Relaxed structures from a DFT study of one Sc atom on free-standing pristine graphene

They can include metastable forms and reference structures, such as a clean host or a free molecule. Learned potentials proposed many of the starting structures, and made any amorphous part.

A slab (C72Sc, net moment 1 μB), relaxed in r2SCAN+rVV10:
73
Lattice="14.7285 0 0 -7.3642 12.7552 0 0 0 14" pbc="T T F"
C 1.235 0.714 6.013
C 3.687 0.713 6.042
C 11.039 0.712 6.043
C 13.491 0.714 6.012
C -0.001 1.428 6.013
C 2.466 1.425 6.04
C 4.911 1.42 6.049
C 12.261 1.424 6.041
C -0.001 2.849 6.04
C 2.459 2.838 6.042
C 12.267 2.838 6.043
C 3.684 3.544 6.049
C -1.228 3.55 6.042
C 1.226 3.55 6.042
C -1.228 4.964 6.049
C 1.226 4.964 6.049
C 6.136 7.792 6.049
C 8.59 7.793 6.05
C -3.681 9.212 6.05
C 3.678 9.212 6.049
C 6.136 9.206 6.042
C 8.59 9.206 6.042
C -4.905 9.918 6.043
C 4.903 9.918 6.042
C 7.363 9.907 6.04
C -4.899 11.332 6.04
C -2.454 11.337 6.05
C 2.452 11.337 6.049
C 4.896 11.331 6.04
C 7.363 11.329 6.013
C -6.129 12.042 6.011
C -3.678 12.044 6.042
C 3.675 12.044 6.042
C 6.127 12.042 6.013
C 6.138 0.709 6.052
C 8.588 0.708 6.053
C 7.363 1.417 6.054
C 9.816 1.42 6.05
C 4.91 2.836 6.051
C 7.363 2.836 6.055
C 9.816 2.836 6.053
C 6.138 3.545 6.055
C 8.589 3.545 6.056
C 11.043 3.544 6.05
C 3.682 4.963 6.052
C 6.137 4.96 6.055
C 8.589 4.96 6.056
C 11.045 4.963 6.053
C -2.458 5.671 6.053
C -0.001 5.672 6.052
C 2.456 5.671 6.052
C 4.908 5.67 6.054
C 7.363 5.667 6.055
C 9.818 5.67 6.055
C -2.456 7.087 6.055
C -0.001 7.089 6.055
C 2.454 7.087 6.053
C 4.907 7.085 6.052
C 7.363 7.084 6.052
C 9.82 7.085 6.053
C -3.683 7.793 6.053
C -1.227 7.796 6.055
C 1.225 7.796 6.055
C 3.68 7.793 6.052
C -1.227 9.212 6.055
C 1.225 9.212 6.055
C -2.454 9.92 6.052
C -0.001 9.92 6.055
C 2.452 9.92 6.051
C -0.001 11.339 6.054
C -1.226 12.048 6.052
C 1.224 12.048 6.052
Sc -0.001 0 7.989

A slab (C72Sc), relaxed in r2SCAN+rVV10:
73
Lattice="14.7285 0 0 -7.3642 12.7552 0 0 0 14" pbc="T T F"
C 1.239 0.724 6.044
C 8.593 0.727 6.042
C 11.046 0.727 6.015
C 13.515 0.73 5.994
C 0.017 1.437 6.035
C 9.813 1.439 6.04
C 12.283 1.441 5.994
C 0.011 2.853 6.039
C 9.82 2.852 6.043
C 12.28 2.86 6.034
C -1.219 3.563 6.039
C 1.236 3.559 6.05
C 11.052 3.563 6.044
C -1.22 4.977 6.05
C 3.689 7.807 6.048
C 1.233 9.225 6.048
C 3.687 9.221 6.036
C 6.145 9.222 6.043
C 2.457 9.931 6.035
C 4.917 9.924 6.031
C 7.377 9.932 6.043
C 2.452 11.347 6.03
C 4.914 11.343 5.99
C 7.384 11.345 6.041
C -6.124 12.057 6.044
C 1.229 12.06 6.042
C 3.682 12.054 5.989
C 6.151 12.057 6.016
C 3.691 0.722 6.057
C 6.142 0.723 6.056
C 2.463 1.433 6.053
C 4.916 1.432 6.059
C 7.368 1.434 6.052
C 2.463 2.85 6.054
C 4.916 2.85 6.06
C 7.369 2.85 6.055
C 3.689 3.558 6.059
C 6.141 3.559 6.059
C 8.595 3.559 6.052
C 1.235 4.977 6.054
C 3.689 4.975 6.058
C 6.143 4.975 6.059
C 8.598 4.977 6.056
C 11.054 4.976 6.053
C -2.447 5.685 6.054
C 0.009 5.685 6.054
C 2.461 5.684 6.056
C 4.916 5.683 6.058
C 7.371 5.684 6.059
C 9.824 5.685 6.057
C -2.447 7.101 6.058
C 0.008 7.1 6.056
C 2.46 7.099 6.053
C 4.916 7.099 6.053
C 7.373 7.1 6.057
C 9.827 7.1 6.059
C -3.674 7.809 6.059
C -1.22 7.809 6.058
C 1.234 7.807 6.053
C 6.144 7.808 6.052
C 8.6 7.807 6.057
C -3.672 9.225 6.059
C -1.22 9.226 6.058
C 8.602 9.225 6.052
C -4.9 9.934 6.055
C -2.447 9.934 6.059
C 0.006 9.934 6.053
C -4.899 11.35 6.052
C -2.447 11.352 6.058
C 0.006 11.352 6.052
C -3.673 12.061 6.057
C -1.222 12.062 6.057
Sc 12.276 0.007 8.011

A slab (C72Sc), relaxed in r2SCAN+rVV10:
73
Lattice="14.7285 0 0 -7.3642 12.7552 0 0 0 14" pbc="T T F"
C 1.255 0.692 6.039
C 11.053 0.694 6.032
C 13.515 0.691 6.007
C 0.024 1.404 6.009
C 2.475 1.404 6.041
C 9.829 1.406 6.041
C 12.28 1.401 5.987
C 0.025 2.831 5.987
C 2.476 2.826 6.041
C 9.829 2.829 6.041
C 12.281 2.828 6.01
C -1.21 3.542 6.007
C 1.252 3.538 6.031
C 11.05 3.54 6.039
C -1.212 4.964 6.038
C 1.247 4.956 6.04
C 11.057 4.955 6.045
C -2.44 5.665 6.045
C 0.016 5.665 6.04
C 4.925 11.323 6.04
C 7.38 11.323 6.044
C -6.117 12.033 6.044
C 3.694 12.032 6.04
C 6.152 12.023 6.038
C 3.701 0.697 6.051
C 6.153 0.699 6.058
C 8.606 0.699 6.052
C 4.927 1.408 6.055
C 7.377 1.408 6.056
C 4.927 2.824 6.056
C 7.378 2.825 6.056
C 3.699 3.534 6.052
C 6.152 3.533 6.058
C 8.604 3.535 6.051
C 3.699 4.952 6.054
C 6.152 4.952 6.059
C 8.606 4.952 6.055
C 2.471 5.66 6.051
C 4.925 5.659 6.059
C 7.377 5.66 6.059
C 9.831 5.66 6.053
C -2.439 7.08 6.053
C 0.016 7.08 6.05
C 2.471 7.079 6.055
C 4.926 7.077 6.059
C 7.379 7.077 6.06
C 9.834 7.079 6.057
C -3.669 7.786 6.057
C -1.212 7.787 6.055
C 1.244 7.786 6.055
C 3.697 7.785 6.057
C 6.151 7.784 6.059
C 8.606 7.785 6.059
C -3.666 9.203 6.059
C -1.211 9.204 6.059
C 1.244 9.203 6.057
C 3.696 9.201 6.055
C 6.153 9.201 6.055
C 8.609 9.202 6.057
C -4.894 9.908 6.057
C -2.439 9.911 6.06
C 0.015 9.911 6.059
C 2.47 9.908 6.055
C 4.925 9.907 6.051
C 7.379 9.908 6.053
C -4.891 11.327 6.053
C -2.437 11.328 6.059
C 0.016 11.328 6.059
C 2.469 11.327 6.051
C -3.665 12.035 6.055
C -1.212 12.036 6.059
C 1.242 12.036 6.054
Sc -1.21 2.116 8.013
